Relaxed surfaces of Cs2AgCl3 (Pnma)

Miller indices refer to the conventional cell with roughly a = 13.1 Å, b = 4.5 Å, c = 13.7 Å. A slab's termination, or an adsorbate's site, needn't be the most stable one. Unless it was free, the lattice is the bulk crystal's, which may come from another functional.

A (012) slab (20 Ag, 60 Cl and 40 Cs atoms), relaxed in r2SCAN+rVV10 with the first 48 atoms held:
120
Lattice="13.0864 0 0 0 16.3946 0 0 0 36.3302" pbc="T T F"
Cl 0.756 7.945 14.517
Cs 12.923 0.117 14.761
Cl 9.473 0.547 15.044
Cl 8.339 4.538 14.973
Ag 3.211 8.616 14.96
Cs 2.262 4.88 15.199
Cs 8.806 13.509 15.483
Cl 2.93 1.447 15.637
Ag 9.755 9.773 15.722
Cl 1.796 13.851 15.708
Cs 6.38 1.877 15.92
Cl 7.299 10.444 16.164
Cl 5.788 14.902 16.4
Cs 6.706 7.074 16.644
Ag 3.332 15.573 16.842
Cl 10.157 7.504 16.927
Cl 11.29 11.495 16.856
Cs 4.281 11.837 17.082
Cs 10.824 4.071 17.366
Cl 3.614 8.404 17.52
Ag 9.875 0.335 17.605
Cl 4.747 4.413 17.591
Cs 0.163 8.834 17.803
Cl 12.331 1.007 18.047
Cl 0.756 5.464 18.283
Cs 12.923 14.031 18.527
Cl 8.339 2.057 18.739
Ag 3.211 6.135 18.725
Cl 9.473 14.461 18.81
Cs 2.262 2.399 18.964
Cs 8.806 11.028 19.249
Cl 2.93 15.361 19.403
Ag 9.755 7.292 19.488
Cl 1.796 11.37 19.474
Cs 6.38 15.791 19.686
Cl 7.299 7.964 19.93
Cl 5.788 12.421 20.166
Cs 6.706 4.593 20.41
Cl 11.29 9.014 20.622
Ag 3.332 13.092 20.608
Cl 10.157 5.023 20.693
Cs 4.281 9.356 20.847
Cs 10.824 1.59 21.132
Cl 3.614 5.923 21.286
Cl 4.747 1.932 21.357
Ag 9.875 14.249 21.371
Cs 0.163 6.353 21.569
Cl 12.331 14.92 21.813
Cl 7.213 15.33 8.648
Ag 9.614 14.718 8.786
Cs 6.521 12.073 9.127
Cl 10.041 12.242 9.331
Cl 11.413 16.317 9.272
Cs 4.309 0.272 9.651
Cs 10.912 9.009 9.905
Cl 4.798 9.322 10.083
Cl 3.577 13.391 10.09
Cs 0.161 13.691 10.225
Cl 12.353 5.974 10.432
Ag 10.011 5.207 10.709
Cl 0.725 10.361 10.827
Cs 12.879 2.594 10.9
Cl 8.381 7.037 11.094
Ag 3.208 11.038 11.059
Cl 9.387 2.894 11.305
Cs 2.335 7.345 11.389
Cl 2.935 3.857 11.779
Cs 8.758 16.026 11.783
Ag 9.74 12.265 11.91
Cl 1.756 16.334 11.908
Cs 6.35 4.45 12.109
Cl 7.29 12.921 12.374
Cl 5.746 1.026 12.617
Cs 6.688 9.529 12.867
Cl 11.286 13.964 13.041
Ag 3.255 1.703 13.086
Cl 10.156 9.99 13.16
Cs 4.255 14.286 13.329
Cs 10.867 6.622 13.714
Cl 3.611 10.858 13.75
Ag 9.875 2.824 13.848
Cl 4.749 6.863 13.866
Cs 0.182 11.32 14.044
Cl 12.326 3.501 14.215
Cl 0.76 2.97 22.115
Cs 12.904 11.546 22.287
Ag 3.212 3.647 22.482
Cl 8.337 16.002 22.464
Cl 9.475 12.007 22.581
Cs 2.22 16.243 22.616
Cs 8.831 8.58 23.001
Ag 9.831 4.768 23.244
Cl 2.931 12.875 23.17
Cl 1.8 8.901 23.289
Cs 6.399 13.336 23.463
Cl 7.34 5.444 23.713
Cl 5.796 9.945 23.957
Cs 6.736 2.021 24.222
Cl 11.33 6.531 24.422
Ag 3.346 10.6 24.42
Cs 4.328 6.839 24.547
Cl 10.152 2.614 24.551
Cs 10.752 15.52 24.941
Cl 3.7 3.576 25.025
Cl 4.705 15.829 25.237
Ag 9.879 11.828 25.272
Cs 0.207 3.877 25.43
Cl 12.361 12.505 25.503
Ag 3.075 1.264 25.621
Cl 0.733 0.497 25.899
Cs 12.925 9.175 26.105
Cl 9.509 9.474 26.24
Cl 8.289 13.543 26.248
Cs 2.174 13.856 26.425
Cs 8.777 6.199 26.679
Cl 3.046 10.623 26.999
Cl 1.674 6.548 27.058
Cs 6.566 10.792 27.203
Ag 3.473 8.148 27.544
Cl 5.874 7.536 27.682
